Relaxed point defects in MgCdSn2P4 (I-4)

Each is one defect in a periodic cell, named by the atoms that it adds and removes. Nearby atoms may have rearranged, and its site needn't be the most stable one. Unless it was free, the lattice is the bulk crystal's, which may come from another functional.

One interstitial Sn atom (Cd6Mg6P24Sn13, charge +4), loosely relaxed in r2SCAN+rVV10:
49
Lattice="2.9491 -8.8474 -5.7482 2.9491 8.8474 -5.7482 8.8474 -2.9491 5.7482" pbc="T T T"
Cd 5.932 -2.951 -8.656
Cd 5.835 2.976 -8.604
P 4.295 -4.337 -7.261
P 7.364 -1.399 -7.253
P 4.407 1.431 -7.164
Mg 8.883 -2.728 -5.857
Sn 5.587 -5.819 -5.788
Sn 5.911 -0.001 -5.79
Mg 2.957 2.891 -5.753
Sn 5.888 5.865 -5.774
Mg 2.951 -2.896 -5.697
Sn 11.781 0.038 -5.698
Mg 2.955 8.83 -5.738
Sn 8.84 -5.897 -5.484
P 7.199 -4.272 -4.517
P 7.384 1.449 -4.382
P 4.416 4.405 -4.376
P 4.376 -7.372 -4.31
P 13.272 -4.384 -4.296
P 4.546 -1.507 -4.308
P 10.362 -1.48 -4.319
Sn 5.9 2.923 -3.084
Cd 2.873 -0.157 -2.968
Sn 5.869 -8.81 -2.924
Sn 11.807 -2.921 -2.885
Cd 8.858 0.004 -2.9
Sn 5.873 -2.899 -2.72
Cd 8.9 -5.902 -2.533
P 10.455 1.426 -1.511
P 7.315 -7.436 -1.412
P 4.437 -4.433 -1.407
P 10.388 -4.312 -1.361
P 1.458 -1.508 -1.385
P 7.446 -1.515 -1.416
P 4.43 1.636 -1.356
P 7.351 4.246 -1.363
P 10.28 -10.315 -1.325
Mg 5.845 -0.213 -0.064
Mg 5.914 -5.885 0.004
Sn 9.157 2.89 -0.047
Sn 8.839 -2.951 0.085
P 7.543 1.329 1.232
P 10.314 -7.326 1.399
P 4.326 -1.486 1.433
P 7.386 -4.463 1.466
P 10.283 -1.422 1.48
Cd 5.975 -2.819 2.784
Sn 8.907 -5.89 2.857
Sn 8.82 -0.101 3.011

One interstitial Sn atom (Cd6Mg6P24Sn13, charge +2), relaxed in r2SCAN+rVV10:
49
Lattice="2.9491 -8.8474 -5.7482 2.9491 8.8474 -5.7482 8.8474 -2.9491 5.7482" pbc="T T T"
Cd 6.388 -2.856 -8.184
P 4.346 -4.505 -7.173
P 4.511 1.384 -7.242
P 7.627 -1.209 -6.923
Sn 5.888 -5.923 -5.735
Sn 11.722 0.01 -5.689
Mg 2.948 8.791 -5.705
Mg 8.859 -2.922 -5.561
Sn 5.895 0.061 -5.65
P 4.421 4.395 -4.402
P 4.42 -7.383 -4.331
P 13.197 -4.491 -4.333
P 7.289 -4.412 -4.306
P 4.448 -1.49 -4.336
P 7.346 1.556 -4.269
P 10.374 -1.483 -4.195
Sn 5.952 -8.741 -2.891
Cd 8.858 -5.878 -2.887
Cd 2.958 -5.837 -2.912
Sn 5.862 -2.944 -2.855
Cd 2.934 0.005 -2.912
Sn 5.818 2.932 -2.88
Sn 11.811 -3.001 -2.825
Cd 8.802 0.005 -2.812
P 1.412 -1.466 -1.469
P 7.148 4.569 -1.535
P 7.388 -7.344 -1.403
P 4.396 -4.372 -1.402
P 10.319 -4.392 -1.404
P 7.313 -1.508 -1.404
P 4.405 1.497 -1.424
P 10.292 1.6 -1.431
P 10.173 -10.428 -1.291
Mg 11.79 -0.172 -0.235
Sn 8.621 3.128 -0.197
Sn 2.914 -2.871 -0.062
Mg 5.869 -5.873 -0.013
Mg 11.777 -5.869 -0.004
Sn 8.804 -2.957 -0.017
Mg 5.888 0.024 -0.011
P 10.277 -7.343 1.395
P 7.367 -4.428 1.406
P 4.342 -1.403 1.382
P 10.236 -1.448 1.416
P 7.406 1.487 1.402
Sn 10.544 1.652 1.56
Sn 8.834 -5.875 2.819
Cd 5.836 -2.924 2.766
Sn 8.626 -0.191 2.976

One interstitial Sn atom (Cd6Mg6P24Sn13, charge +3, atomic moments summing to 0.6 μB), relaxed in r2SCAN+rVV10:
49
Lattice="2.9491 -8.8474 -5.7482 2.9491 8.8474 -5.7482 8.8474 -2.9491 5.7482" pbc="T T T"
Mg 5.899 -0.013 -11.482
Cd 5.918 -2.974 -8.626
Cd 5.856 2.983 -8.596
P 4.321 -4.381 -7.211
P 7.368 -1.432 -7.223
P 4.41 1.427 -7.182
Mg 8.866 -2.787 -5.81
Sn 5.9 -0.01 -5.795
Sn 5.876 5.895 -5.766
Sn 5.651 -5.831 -5.731
Mg 2.932 -2.911 -5.71
Sn 11.796 0.016 -5.712
Sn 8.851 -5.882 -5.582
P 7.245 -4.334 -4.354
P 7.388 1.447 -4.409
P 4.409 4.414 -4.385
P 4.386 -7.388 -4.291
P 13.28 -4.398 -4.292
P 4.492 -1.482 -4.328
P 10.37 -1.493 -4.323
Sn 5.908 2.928 -3.106
Sn 5.874 -8.826 -2.89
Sn 11.804 -2.943 -2.885
Cd 2.89 -0.1 -2.937
Cd 8.851 -0.006 -2.906
Sn 5.834 -2.86 -2.758
Cd 8.899 -5.926 -2.59
P 10.422 1.442 -1.503
P 7.412 4.307 -1.461
P 10.306 -10.317 -1.357
P 7.322 -7.44 -1.391
P 4.428 -4.394 -1.401
P 10.371 -4.327 -1.372
P 1.446 -1.497 -1.401
P 7.405 -1.488 -1.412
P 4.39 1.593 -1.441
Mg 5.914 -5.87 -0.015
Sn 8.839 -2.94 0.048
Mg 5.861 -0.144 -0.021
Mg 11.81 -0.045 -0.033
Sn 9.103 2.885 -0.015
P 10.306 -7.339 1.409
P 7.399 -4.453 1.434
P 4.334 -1.466 1.433
P 10.311 -1.442 1.436
P 7.501 1.392 1.39
Cd 5.96 -2.853 2.791
Sn 8.889 -5.886 2.851
Sn 8.878 -0.119 2.975

One interstitial Sn atom (Cd6Mg6P24Sn13, charge +1, atomic moments summing to 0.6 μB), relaxed in r2SCAN+rVV10:
49
Lattice="2.9491 -8.8474 -5.7482 2.9491 8.8474 -5.7482 8.8474 -2.9491 5.7482" pbc="T T T"
Cd 6.294 -2.884 -8.322
P 4.32 -4.555 -7.159
P 4.444 1.437 -7.216
P 7.54 -1.242 -7.007
Sn 5.924 -5.916 -5.755
Mg 2.955 -2.948 -5.742
Sn 5.878 0.076 -5.691
Mg 8.83 -2.89 -5.628
Sn 11.729 -0.046 -5.647
Mg 3.028 8.687 -5.603
P 4.394 4.431 -4.449
P 4.467 -7.378 -4.322
P 13.157 -4.518 -4.307
P 7.342 -4.419 -4.311
P 4.469 -1.49 -4.337
P 7.347 1.551 -4.308
P 10.31 -1.482 -4.174
Sn 5.81 2.983 -2.965
Sn 5.974 -8.763 -2.886
Cd 2.968 -5.857 -2.901
Cd 8.916 -5.88 -2.884
Sn 5.91 -2.939 -2.867
Cd 2.973 0.02 -2.894
Sn 11.797 -2.987 -2.834
Cd 8.78 0.04 -2.79
P 7.091 4.707 -1.698
P 1.469 -1.491 -1.465
P 7.449 -7.389 -1.41
P 4.459 -4.392 -1.428
P 10.348 -4.389 -1.378
P 7.337 -1.512 -1.377
P 4.473 1.523 -1.438
P 10.229 1.664 -1.418
P 10.131 -10.638 -1.093
Sn 8.506 3.27 -0.28
Mg 11.744 -0.086 -0.173
Sn 2.979 -2.909 -0.061
Mg 5.922 -5.902 -0.03
Sn 8.848 -2.95 0.011
Mg 5.986 0.101 0.002
P 4.386 -1.341 1.325
P 10.282 -7.36 1.406
P 7.397 -4.439 1.401
P 7.53 1.523 1.43
P 10.222 -1.439 1.483
Sn 10.232 1.606 1.573
Cd 5.888 -2.862 2.701
Sn 8.843 -5.889 2.846
Sn 8.502 -0.336 3.134

Mg in place of one P atom (Cd6Mg7P23Sn12, charge +1), relaxed in r2SCAN+rVV10:
48
Lattice="2.9491 -8.8474 -5.7482 2.9491 8.8474 -5.7482 8.8474 -2.9491 5.7482" pbc="T T T"
Cd 5.855 -3.098 -8.656
Sn 8.758 -0.146 -8.604
Cd 5.829 2.837 -8.593
P 7.286 -1.58 -7.203
P 4.381 -4.479 -7.074
P 4.306 1.361 -7.132
Sn 6.124 0.158 -5.771
Sn 5.903 -5.972 -5.722
Mg 8.679 -2.98 -5.653
Mg 14.689 -3.008 -5.709
Sn 11.767 -0.04 -5.678
Mg 2.956 2.947 -5.728
Sn 5.826 5.845 -5.687
Mg 8.09 2.325 -5.23
P 4.47 -1.352 -4.432
P 4.434 -7.464 -4.31
P 10.266 -1.528 -4.311
P 4.512 4.286 -4.264
P 13.19 -4.448 -4.244
P 7.26 -4.498 -4.141
Sn 5.704 -2.892 -2.955
Cd 8.897 -6.161 -2.867
Sn 6.215 2.87 -2.931
Sn 11.763 2.922 -2.889
Sn 11.701 -3.004 -2.823
Cd 2.998 -0.01 -2.796
Cd 8.753 5.849 -2.82
Cd 8.976 -0.173 -2.615
P 4.519 1.573 -1.467
P 10.274 -10.332 -1.385
P 7.241 -1.575 -1.386
P 1.434 -1.537 -1.422
P 10.292 1.556 -1.362
P 4.416 -4.49 -1.346
P 10.169 -4.425 -1.344
P 7.265 4.467 -1.27
P 7.132 -7.498 -1.235
Mg 6.996 -4.939 -1.197
Mg 11.765 -5.866 0.032
Mg 5.803 -0.001 -0.012
Sn 8.776 3.011 0.049
Sn 8.815 -2.881 0.153
P 10.281 -7.381 1.447
P 7.256 -4.546 1.381
P 4.373 -1.493 1.419
P 7.424 1.344 1.406
P 10.297 -1.438 1.52
Sn 8.83 -0.026 2.983

Mg in place of one P atom (Cd6Mg7P23Sn12, charge +5), relaxed in r2SCAN+rVV10:
48
Lattice="2.9491 -8.8474 -5.7482 2.9491 8.8474 -5.7482 8.8474 -2.9491 5.7482" pbc="T T T"
Cd 5.794 -3.048 -8.646
P 7.496 -1.61 -7.267
P 4.435 1.348 -7.159
P 4.407 -4.479 -7.127
Sn 5.675 -0.545 -6.064
Mg 5.927 2.854 -5.831
Sn 5.862 -5.913 -5.698
Mg 8.846 -2.989 -5.633
P 4.447 -7.458 -4.357
P 13.286 -4.441 -4.357
P 4.558 4.367 -4.389
P 7.376 -4.509 -4.284
P 10.388 -1.497 -4.336
P 4.427 -1.519 -4.223
Cd 2.94 -5.944 -3.061
Sn 11.732 -3.079 -2.955
Sn 5.905 -8.825 -2.896
Sn 5.983 -3.01 -2.916
Cd 2.904 0.092 -2.885
Cd 8.876 -5.961 -2.776
Cd 9.093 -0.255 -2.594
Sn 5.711 3.281 -2.448
P 1.483 -1.47 -1.45
P 10.36 -10.279 -1.38
P 7.323 -7.473 -1.36
P 4.381 -4.394 -1.398
P 10.342 -4.394 -1.361
P 7.302 -1.538 -1.386
P 4.432 1.499 -1.394
P 10.344 1.56 -1.428
P 7.489 4.476 -1.353
Mg 6.316 -5.564 -0.236
Sn 8.886 -8.856 0.007
Mg 11.773 -5.94 0.016
Sn 8.873 -2.92 0.048
Sn 3.007 -2.758 0.005
Mg 5.937 0.046 0.019
Mg 11.673 -0.022 -0.005
Sn 8.841 2.884 0.077
P 10.267 -7.353 1.431
P 10.27 -1.413 1.445
P 7.459 -4.357 1.53
P 4.451 -1.388 1.452
P 7.392 1.448 1.479
Sn 8.887 -5.887 2.881
Cd 5.937 -2.838 2.879
Sn 8.833 0.002 2.915
Mg 8.845 -2.97 5.705

Mg in place of one P atom (Cd6Mg7P23Sn12, charge -1), loosely relaxed in r2SCAN+rVV10:
48
Lattice="2.9491 -8.8474 -5.7482 2.9491 8.8474 -5.7482 8.8474 -2.9491 5.7482" pbc="T T T"
Cd 5.897 -3.098 -8.644
Sn 8.818 -0.063 -8.6
Cd 5.758 2.901 -8.589
P 7.407 -1.614 -7.22
P 4.376 -4.496 -7.136
P 4.393 1.277 -7.05
Sn 11.751 -0.067 -5.737
Sn 5.908 5.902 -5.683
Mg 2.963 8.803 -5.737
Sn 5.813 -5.93 -5.638
Mg 8.851 -2.899 -5.607
Sn 6.041 -0.205 -5.6
Mg 6.203 2.547 -5.47
P 7.304 -4.434 -4.283
P 13.276 -4.412 -4.27
P 4.407 -1.641 -4.274
P 4.625 4.219 -4.31
P 4.372 -7.432 -4.233
P 10.196 -1.286 -4.193
Cd 8.579 1.047 -3.719
Cd 8.933 -5.903 -2.94
Sn 11.721 -2.886 -2.927
Cd 3.024 0.002 -2.868
Sn 5.91 -2.999 -2.789
Cd 8.791 5.84 -2.809
Sn 6.139 2.685 -2.592
P 7.418 -1.383 -1.608
P 10.235 1.509 -1.567
P 7.455 -7.466 -1.544
P 10.341 -10.343 -1.393
P 10.333 -4.358 -1.422
P 1.496 -1.532 -1.41
P 4.44 -4.516 -1.285
P 4.352 1.508 -1.264
P 7.352 4.439 -1.224
Sn 8.874 -2.798 -0.078
Mg 11.75 0.037 -0.087
Mg 6.254 -5.917 -0.005
Mg 11.749 -5.924 -0.017
Mg 5.928 -0.042 -0.032
Sn 8.938 2.96 0.023
P 10.245 -7.368 1.413
P 7.484 -4.296 1.403
P 4.423 -1.467 1.443
P 10.354 -1.425 1.433
P 7.466 1.424 1.387
Sn 8.838 -5.863 2.863
Sn 8.84 -0.043 2.888

Mg in place of one P atom (Cd6Mg7P23Sn12, charge -3), loosely relaxed in r2SCAN+rVV10:
48
Lattice="2.9491 -8.8474 -5.7482 2.9491 8.8474 -5.7482 8.8474 -2.9491 5.7482" pbc="T T T"
Cd 5.887 -2.981 -8.588
Sn 8.827 -0.064 -8.573
Cd 5.77 2.876 -8.621
P 4.379 -4.473 -7.125
P 7.351 -1.449 -7.143
P 4.394 1.254 -7.048
Mg 8.804 -2.982 -5.811
Sn 11.772 -0.012 -5.759
Sn 5.898 -5.956 -5.718
Mg 2.991 -2.86 -5.737
Mg 5.822 2.805 -5.727
Mg 2.966 8.83 -5.737
Mg 8.764 2.638 -5.388
Sn 6.589 0.161 -5.204
P 10.288 -1.484 -4.387
P 4.574 -1.422 -4.41
P 4.418 -7.42 -4.264
P 7.311 -4.397 -4.312
P 13.258 -4.401 -4.296
P 4.514 4.375 -4.312
Cd 8.667 0.225 -3.157
Sn 6.426 2.564 -2.989
Cd 8.81 -5.898 -2.865
Sn 5.812 -2.954 -2.885
Sn 11.756 -2.866 -2.916
Cd 3.11 0.03 -2.893
Sn 11.787 2.963 -2.858
Cd 8.83 5.834 -2.851
P 10.336 -4.377 -1.453
P 1.503 -1.466 -1.457
P 7.375 -1.488 -1.495
P 10.256 1.502 -1.474
P 10.343 -10.303 -1.419
P 7.312 -7.392 -1.388
P 4.494 1.62 -1.434
P 7.347 4.358 -1.382
P 4.492 -4.491 -1.262
Mg 5.891 0.026 -0.081
Mg 11.7 -0.007 -0.064
Sn 2.944 -2.899 0.041
Sn 8.816 -2.943 -0.029
Sn 8.868 2.982 0.026
P 10.288 -7.326 1.402
P 7.389 -4.483 1.391
P 10.291 -1.48 1.435
P 4.447 -1.425 1.426
P 7.404 1.451 1.421
Sn 8.851 -0.006 2.873

Mg in place of one P atom (Cd6Mg7P23Sn12, charge -2, atomic moments summing to 0.4 μB), loosely relaxed in r2SCAN+rVV10:
48
Lattice="2.9491 -8.8474 -5.7482 2.9491 8.8474 -5.7482 8.8474 -2.9491 5.7482" pbc="T T T"
Cd 5.772 2.859 -8.668
Cd 5.869 -2.97 -8.602
Sn 8.843 -0.068 -8.589
P 7.364 -1.459 -7.175
P 4.396 -4.468 -7.126
P 4.366 1.27 -7.114
Mg 8.797 -2.935 -5.772
Sn 5.924 -5.925 -5.726
Mg 3.047 -2.819 -5.734
Mg 5.793 2.748 -5.747
Sn 5.886 5.934 -5.708
Mg 8.781 2.699 -5.481
Sn 6.676 0.134 -5.236
P 10.3 -1.456 -4.376
P 4.651 -1.365 -4.402
P 4.465 -7.418 -4.297
P 7.327 -4.397 -4.296
P 13.243 -4.397 -4.309
P 4.478 4.354 -4.326
Cd 8.616 0.125 -3.091
Sn 5.832 -2.954 -2.869
Sn 11.732 -2.879 -2.927
Cd 3.095 0.015 -2.9
Sn 6.293 2.711 -2.925
Sn 11.796 2.933 -2.857
Cd 8.821 -5.904 -2.846
Cd 8.839 5.852 -2.833
P 1.502 -1.484 -1.458
P 10.216 1.499 -1.498
P 10.352 -10.298 -1.411
P 7.32 -7.412 -1.386
P 10.339 -4.385 -1.435
P 7.364 -1.523 -1.436
P 4.499 1.58 -1.42
P 4.451 -4.499 -1.292
P 7.336 4.417 -1.343
Mg 11.652 -0.044 -0.117
Sn 8.849 -8.85 0
Sn 8.819 -2.973 0.003
Mg 0.024 -0.018 0.007
Mg 5.904 0.011 -0.04
Sn 8.852 2.985 0.017
P 10.319 -7.3 1.38
P 7.383 -4.498 1.429
P 4.444 -1.45 1.423
P 10.283 -1.489 1.447
P 7.407 1.456 1.431
Sn 8.854 -0.002 2.882

Mg in place of one P atom (Cd6Mg7P23Sn12, charge -4, atomic moments summing to 0.4 μB), loosely relaxed in r2SCAN+rVV10:
48
Lattice="2.9491 -8.8474 -5.7482 2.9491 8.8474 -5.7482 8.8474 -2.9491 5.7482" pbc="T T T"
Cd 5.86 -3.018 -8.618
Sn 8.814 -0.064 -8.615
Cd 5.748 2.92 -8.559
P 7.381 -1.507 -7.2
P 4.349 -4.463 -7.113
P 4.32 1.347 -7.044
Mg 8.825 -3.006 -5.826
Sn 11.772 -0.005 -5.759
Sn 5.883 -5.967 -5.737
Mg 2.983 -2.841 -5.738
Sn 5.832 5.942 -5.713
Mg 5.812 2.718 -5.567
Mg 8.762 2.625 -5.379
Sn 6.653 0.028 -5.244
P 10.286 -1.482 -4.382
P 4.583 -1.412 -4.427
P 7.3 -4.393 -4.335
P 13.272 -4.383 -4.284
P 4.481 4.406 -4.314
P 4.381 -7.385 -4.242
Cd 8.675 0.192 -3.111
Cd 8.793 -5.887 -2.871
Sn 5.797 -2.976 -2.871
Sn 11.77 -2.847 -2.91
Cd 3.142 0.07 -2.918
Sn 6.64 2.359 -2.926
Cd 8.801 5.839 -2.872
P 10.34 -4.37 -1.461
P 7.373 -1.496 -1.492
P 1.522 -1.422 -1.496
P 10.28 1.53 -1.476
P 4.513 1.651 -1.452
P 10.327 -10.31 -1.423
P 7.295 -7.401 -1.394
P 7.357 4.321 -1.404
P 4.438 -4.529 -1.211
Mg 5.9 0.055 -0.111
Sn 8.825 -2.931 -0.028
Mg 0.028 -0.008 0.007
Mg 11.693 0.082 -0.038
Sn 8.887 2.999 0.025
P 10.287 -7.31 1.398
P 7.385 -4.474 1.383
P 4.441 -1.421 1.382
P 10.288 -1.446 1.431
P 7.405 1.469 1.419
Sn 8.843 -5.859 2.89
Sn 8.834 0.002 2.876

Cd in place of one P atom (Cd7Mg6P23Sn12, charge -3), relaxed in r2SCAN+rVV10:
48
Lattice="2.9491 -8.8474 -5.7482 2.9491 8.8474 -5.7482 8.8474 -2.9491 5.7482" pbc="T T T"
Cd 5.88 -3.031 -8.63
Sn 8.815 -0.08 -8.637
Cd 5.857 2.927 -8.515
P 4.279 -4.415 -7.165
P 7.32 -1.494 -7.212
P 4.356 1.374 -7.156
Sn 11.8 -0.047 -5.764
Sn 5.75 -5.888 -5.72
Mg 8.733 -2.919 -5.727
Sn 5.946 0.031 -5.675
Mg 3.079 2.926 -5.651
Sn 5.936 5.847 -5.706
P 13.292 -4.461 -4.351
P 10.403 -1.603 -4.378
P 4.297 -1.5 -4.446
P 4.374 -7.427 -4.262
P 7.213 -4.368 -4.33
Cd 7.738 1.495 -4.322
P 4.522 4.413 -4.258
Cd 8.814 -5.856 -2.98
Sn 11.84 -3.001 -2.913
Sn 5.772 -2.843 -2.931
Cd 2.951 0.019 -2.878
Cd 8.811 5.846 -2.861
Cd 9.19 -0.09 -2.789
Sn 6.008 2.9 -2.847
Sn 11.77 2.887 -2.802
P 7.33 -1.335 -1.59
P 7.431 -7.471 -1.535
P 10.246 -4.333 -1.489
P 10.371 -10.326 -1.438
P 4.506 -4.419 -1.388
P 1.52 -1.561 -1.409
P 4.326 1.631 -1.4
P 7.308 4.468 -1.31
P 10.425 1.469 -1.219
Mg 6.205 -5.789 -0.118
Mg 5.84 0.085 -0.117
Mg 11.608 -5.877 -0.039
Sn 8.749 -2.839 -0.047
Mg 0.038 -0.052 -0.024
Sn 8.837 2.975 -0.01
P 4.452 -1.446 1.382
P 10.295 -1.422 1.397
P 7.381 1.461 1.367
P 10.26 -7.404 1.451
P 7.504 -4.411 1.485
Sn 8.821 -0.001 2.828

Cd in place of one P atom (Cd7Mg6P23Sn12, charge -2, atomic moments summing to 0.4 μB), relaxed in r2SCAN+rVV10:
48
Lattice="2.9491 -8.8474 -5.7482 2.9491 8.8474 -5.7482 8.8474 -2.9491 5.7482" pbc="T T T"
Cd 5.887 -3.046 -8.654
Sn 8.798 -0.072 -8.635
Cd 5.838 2.931 -8.526
P 4.311 -4.429 -7.16
P 7.31 -1.503 -7.231
P 4.334 1.377 -7.165
Sn 11.79 -0.04 -5.767
Mg 2.966 8.804 -5.764
Sn 5.759 -5.896 -5.7
Mg 8.731 -2.915 -5.74
Sn 5.926 0.029 -5.714
Mg 3.056 2.952 -5.691
Sn 5.911 5.853 -5.719
P 10.379 -1.581 -4.377
P 4.348 -1.513 -4.405
P 4.363 -7.418 -4.263
P 13.278 -4.459 -4.34
P 7.237 -4.383 -4.328
Cd 7.721 1.484 -4.313
P 4.524 4.384 -4.276
Cd 8.839 -5.866 -2.979
Sn 11.822 -2.996 -2.921
Sn 5.806 -2.887 -2.906
Cd 2.973 0.021 -2.878
Sn 11.793 2.95 -2.868
Cd 8.784 5.869 -2.852
Sn 5.978 2.885 -2.811
Cd 9.193 -0.096 -2.742
P 7.437 -7.479 -1.553
P 10.266 -4.353 -1.469
P 7.345 -1.408 -1.505
P 10.355 -10.323 -1.436
P 4.484 -4.422 -1.387
P 1.505 -1.532 -1.423
P 4.327 1.604 -1.365
P 10.446 1.548 -1.286
P 7.302 4.468 -1.313
Mg 6.204 -5.816 -0.149
Mg 5.839 0.063 -0.075
Mg 11.666 -5.883 -0.027
Sn 8.826 -2.851 -0.021
Sn 8.837 2.989 -0.016
P 10.26 -7.387 1.429
P 7.454 -4.377 1.438
P 4.41 -1.449 1.384
P 10.312 -1.404 1.413
P 7.402 1.458 1.363
Sn 8.82 0.004 2.849

Cd in place of one Sn atom (Cd7Mg6P24Sn11, charge -2), relaxed in r2SCAN+rVV10:
48
Lattice="2.9491 -8.8474 -5.7482 2.9491 8.8474 -5.7482 8.8474 -2.9491 5.7482" pbc="T T T"
Mg 5.9 -0.006 -11.485
Cd 5.95 -3.003 -8.661
Sn 8.85 -0.034 -8.622
Cd 5.877 2.953 -8.573
P 4.42 -4.46 -7.15
P 7.411 -1.49 -7.17
P 4.406 1.417 -7.127
Sn 5.901 -5.968 -5.753
Mg 2.956 -2.944 -5.754
Mg 8.829 2.903 -5.763
Mg 8.901 -2.976 -5.745
Sn 5.975 -0.004 -5.734
Sn 5.823 5.892 -5.734
P 7.357 1.484 -4.363
P 4.448 4.389 -4.37
P 4.427 -7.397 -4.28
P 7.317 -4.405 -4.342
P 13.269 -4.416 -4.295
P 4.46 -1.483 -4.343
P 10.375 -1.49 -4.306
Cd 8.861 -5.898 -2.92
Sn 5.88 -2.953 -2.879
Sn 11.826 -2.952 -2.871
Cd 2.974 0.034 -2.854
Cd 8.812 0.02 -2.924
Cd 5.905 2.941 -2.873
Sn 11.769 2.953 -2.876
Cd 8.824 5.87 -2.821
P 1.439 -1.483 -1.457
P 10.365 -10.282 -1.426
P 7.381 -7.413 -1.446
P 4.431 -4.369 -1.398
P 10.335 -4.387 -1.428
P 7.342 -1.5 -1.424
P 4.425 1.497 -1.393
P 10.309 1.508 -1.438
P 7.367 4.394 -1.389
Sn 8.857 -8.854 -0.003
Sn 8.836 -2.939 -0.005
Mg 5.846 0.01 -0.007
Mg 11.801 0.049 -0.017
Sn 8.849 3.007 -0.019
P 10.289 -7.346 1.424
P 7.386 -4.442 1.398
P 4.388 -1.487 1.418
P 10.295 -1.444 1.399
P 7.429 1.452 1.388
Sn 8.866 0.019 2.866

Cd in place of one Sn atom (Cd7Mg6P24Sn11, charge -1, atomic moments summing to 0.5 μB), relaxed in r2SCAN+rVV10:
48
Lattice="2.9491 -8.8474 -5.7482 2.9491 8.8474 -5.7482 8.8474 -2.9491 5.7482" pbc="T T T"
Mg 5.904 -0.004 -11.478
Cd 5.962 -3.02 -8.632
Sn 8.851 -0.029 -8.62
Cd 5.875 2.956 -8.587
P 7.42 -1.488 -7.166
P 4.427 -4.467 -7.15
P 4.406 1.421 -7.145
Mg 2.957 -2.945 -5.753
Sn 5.948 -0.012 -5.751
Sn 5.856 5.9 -5.754
Sn 5.899 -5.967 -5.734
Mg 8.896 -2.984 -5.742
P 7.342 1.514 -4.398
P 4.459 4.372 -4.406
P 4.427 -7.398 -4.277
P 7.325 -4.411 -4.34
P 13.281 -4.424 -4.286
P 4.457 -1.481 -4.344
P 10.362 -1.487 -4.308
Cd 8.857 -5.903 -2.91
Sn 11.815 -2.959 -2.861
Sn 5.89 -2.946 -2.89
Cd 2.963 0.021 -2.854
Cd 8.795 0.034 -2.907
Sn 11.773 2.955 -2.88
Cd 5.906 2.944 -2.82
Cd 8.84 5.884 -2.832
P 10.362 -10.285 -1.417
P 7.382 -7.419 -1.441
P 4.435 -4.369 -1.423
P 10.332 -4.394 -1.424
P 1.434 -1.488 -1.448
P 7.341 -1.494 -1.427
P 4.406 1.498 -1.403
P 10.302 1.518 -1.438
P 7.394 4.403 -1.397
Sn 8.857 -8.853 0.003
Mg 5.897 -5.915 -0.037
Sn 8.837 -2.939 -0.007
Mg 5.849 0.015 -0.009
Mg 11.78 0.012 -0.028
Sn 8.848 3.001 0.006
P 10.288 -7.344 1.421
P 7.389 -4.435 1.397
P 4.391 -1.479 1.418
P 10.286 -1.451 1.408
P 7.424 1.448 1.396
Sn 8.86 0.013 2.877

Sn in place of one Cd atom (Cd5Mg6P24Sn13, charge +2), relaxed in r2SCAN+rVV10:
48
Lattice="2.9491 -8.8474 -5.7482 2.9491 8.8474 -5.7482 8.8474 -2.9491 5.7482" pbc="T T T"
Cd 5.886 -2.946 -8.624
Sn 8.881 -0.027 -8.565
P 4.389 -4.45 -7.181
P 7.387 -1.455 -7.163
P 4.424 1.458 -7.184
Sn 5.908 -5.84 -5.775
Mg 8.856 -2.962 -5.753
Mg 2.983 -2.926 -5.775
Sn 11.804 -0.073 -5.779
Sn 5.956 -0.001 -5.724
Mg 8.867 2.903 -5.732
Sn 5.833 5.901 -5.712
P 4.449 -7.376 -4.31
P 7.354 -4.413 -4.319
P 13.247 -4.416 -4.347
P 4.444 -1.462 -4.347
P 10.338 -1.485 -4.326
P 7.338 1.511 -4.301
P 4.435 4.388 -4.309
Sn 2.956 -5.9 -2.87
Cd 8.892 -5.897 -2.88
Sn 11.786 -2.971 -2.936
Sn 5.91 -2.926 -2.934
Cd 2.944 0.019 -2.879
Cd 8.816 -0.015 -2.858
Cd 8.848 5.871 -2.892
Sn 5.881 2.95 -2.845
Sn 11.77 2.957 -2.83
P 10.36 -10.311 -1.458
P 7.401 -7.399 -1.408
P 4.426 -4.402 -1.429
P 10.362 -4.37 -1.415
P 1.467 -1.499 -1.423
P 7.315 -1.526 -1.404
P 4.414 1.503 -1.399
P 10.323 1.492 -1.422
P 7.357 4.392 -1.422
Sn 8.85 -2.944 -0.01
Mg 5.882 0.009 0.004
Mg 11.775 0.03 0.009
Sn 8.836 2.944 -0.009
Mg 11.768 5.884 -0.021
P 10.316 -7.376 1.428
P 7.427 -4.464 1.393
P 4.378 -1.46 1.408
P 10.297 -1.463 1.401
P 7.405 1.449 1.405
Sn 8.856 -0.001 2.842
